Relaxed structures: GaAs0.5625Sb0.4375/In0.125Al0.875As on GaAs0.5625Sb0.4375(110)

Each layer is strained to the substrate's lattice, and an alloy is one quasirandom cell.

Bulk In0.125Al0.875As, strained in its (110) plane (14 Al, 16 As and 2 In atoms), relaxed in r2SCAN+rVV10:
32
Lattice="8.2746 0 0 0 11.702 0 0 0 7.9791" pbc="T T T"
As 6.204 4.405 0.997
Al 4.15 5.86 1.011
Al 8.261 5.863 1.01
As 6.105 10.142 1.007
As 2.169 10.166 0.998
Al 4.153 11.664 1.016
In 8.261 11.65 1.019
As 2.07 4.489 1.088
As 4.136 1.479 2.992
Al 2.083 2.946 3.005
Al 6.194 2.937 3.005
As 4.148 7.325 3.006
As 8.265 7.349 2.992
Al 2.085 8.744 3.01
Al 6.192 8.736 3.009
As 0.005 1.565 3.084
As 2.075 4.508 4.896
As 6.194 4.424 4.988
Al 4.149 5.856 4.975
Al 8.259 5.866 4.974
As 6.208 10.232 4.972
As 2.067 10.255 4.985
Al 4.153 11.668 4.97
Al 8.259 11.675 4.966
As 8.173 1.474 6.891
As 4.24 1.389 6.984
In 2.087 2.921 6.971
Al 6.189 2.935 6.969
As 4.138 7.305 6.969
As 8.273 7.329 6.981
Al 2.084 8.742 6.963
Al 6.19 8.738 6.961

A superlattice of the two layers (28 Al, 50 As, 32 Ga, 4 In and 14 Sb atoms), relaxed in r2SCAN:
128
Lattice="8.2746 0 0 0 11.702 0 0 0 32.5243" pbc="T T T"
As 6.206 4.401 0.988
Ga 4.149 5.84 1.024
Ga 8.262 5.848 1.037
As 2.071 10.237 0.999
Sb 6.213 10.197 1.044
Ga 0.083 0.01 1.069
Ga 4.067 0.011 1.085
As 2.068 4.483 1.137
Ga 6.202 2.883 2.939
As 0.035 1.549 2.987
As 4.105 1.541 3.037
As 0.028 7.284 3.046
As 4.107 7.286 3.013
Ga 2.076 8.732 2.963
Ga 2.075 2.983 3.092
Ga 6.197 8.61 3.102
Ga 0.001 0.146 4.99
Ga 0.113 5.836 5.04
Ga 4.028 5.87 5.008
Ga 4.129 0.226 5.135
As 2.09 4.378 5.129
Sb 6.188 4.384 5.093
Sb 2.084 10.303 5.09
Sb 6.185 10.307 5.098
Sb 0.017 1.532 7.217
Ga 2.143 3.063 7.242
Sb 0.037 7.295 7.228
Sb 4.103 7.299 7.217
Ga 6.21 8.815 7.221
As 4.097 1.548 7.262
Ga 6.107 2.977 7.323
Ga 2.068 8.922 7.322
Ga 4.041 0.102 9.315
As 2.083 4.397 9.335
As 6.189 4.391 9.335
As 2.088 10.293 9.345
Ga 0.107 0.025 9.363
Ga 0.003 5.765 9.367
Ga 4.133 5.783 9.37
Sb 6.196 10.28 9.36
As 0.034 1.547 11.277
As 4.108 1.544 11.327
Ga 6.203 2.867 11.258
Ga 2.076 2.965 11.347
As 0.035 7.278 11.325
As 4.103 7.293 11.302
Ga 2.082 8.731 11.267
Ga 6.195 8.617 11.386
Ga 8.273 0.128 13.257
Ga 0.106 5.865 13.345
Ga 4.035 5.885 13.291
Ga 4.137 0.202 13.404
As 2.093 4.399 13.377
Sb 6.187 4.404 13.386
Sb 2.083 10.288 13.405
Sb 6.19 10.281 13.426
Sb 0.009 1.578 15.421
As 4.119 1.512 15.532
Ga 2.17 3.054 15.479
Sb 4.12 7.263 15.522
Ga 6.096 2.992 15.608
Sb 0.02 7.3 15.551
Ga 6.19 8.84 15.604
Ga 2.089 8.875 15.624
Al 4.13 0.03 17.57
As 2.088 4.352 17.591
As 6.082 10.206 17.628
In 0.003 11.637 17.645
As 6.19 4.359 17.671
Al 0.006 5.731 17.681
Al 4.134 5.755 17.702
As 2.19 10.206 17.665
As 4.14 1.454 19.605
Al 2.084 2.887 19.577
Al 6.193 2.89 19.65
As 4.144 7.3 19.625
As 8.268 7.322 19.585
Al 2.091 8.716 19.622
Al 6.184 8.72 19.584
As 0.001 1.534 19.722
As 2.072 4.488 21.451
As 6.196 4.407 21.605
Al 4.149 5.832 21.591
Al 8.259 5.851 21.578
As 2.065 10.221 21.6
As 6.21 10.191 21.566
Al 4.154 11.624 21.566
Al 8.258 11.638 21.59
As 8.172 1.445 23.511
In 2.085 2.899 23.54
As 4.239 1.364 23.573
Al 6.19 2.91 23.579
As 0.001 7.301 23.589
As 4.135 7.276 23.585
Al 2.084 8.713 23.575
Al 6.19 8.704 23.554
As 6.205 4.377 25.584
Al 4.149 5.828 25.599
Al 8.262 5.832 25.591
As 2.17 10.142 25.582
As 6.103 10.12 25.563
Al 4.153 11.641 25.59
In 8.261 11.627 25.628
As 2.069 4.454 25.655
As 4.139 1.453 27.572
Al 2.085 2.915 27.582
Al 6.192 2.914 27.591
As 4.149 7.291 27.592
As 8.264 7.323 27.566
Al 2.087 8.714 27.585
Al 6.189 8.71 27.554
As 0.002 1.543 27.699
As 2.075 4.471 29.475
Al 8.27 5.827 29.539
As 2.068 10.237 29.548
As 6.207 10.215 29.498
As 6.201 4.391 29.575
Al 4.144 5.823 29.565
Al 4.15 11.646 29.555
Al 8.262 11.649 29.582
Al 6.209 8.665 31.427
As 0.02 7.293 31.531
As 4.12 7.302 31.537
Al 2.069 8.752 31.532
As 4.22 1.392 31.561
As 8.186 1.389 31.571
In 2.062 2.899 31.565
Al 6.207 2.888 31.552
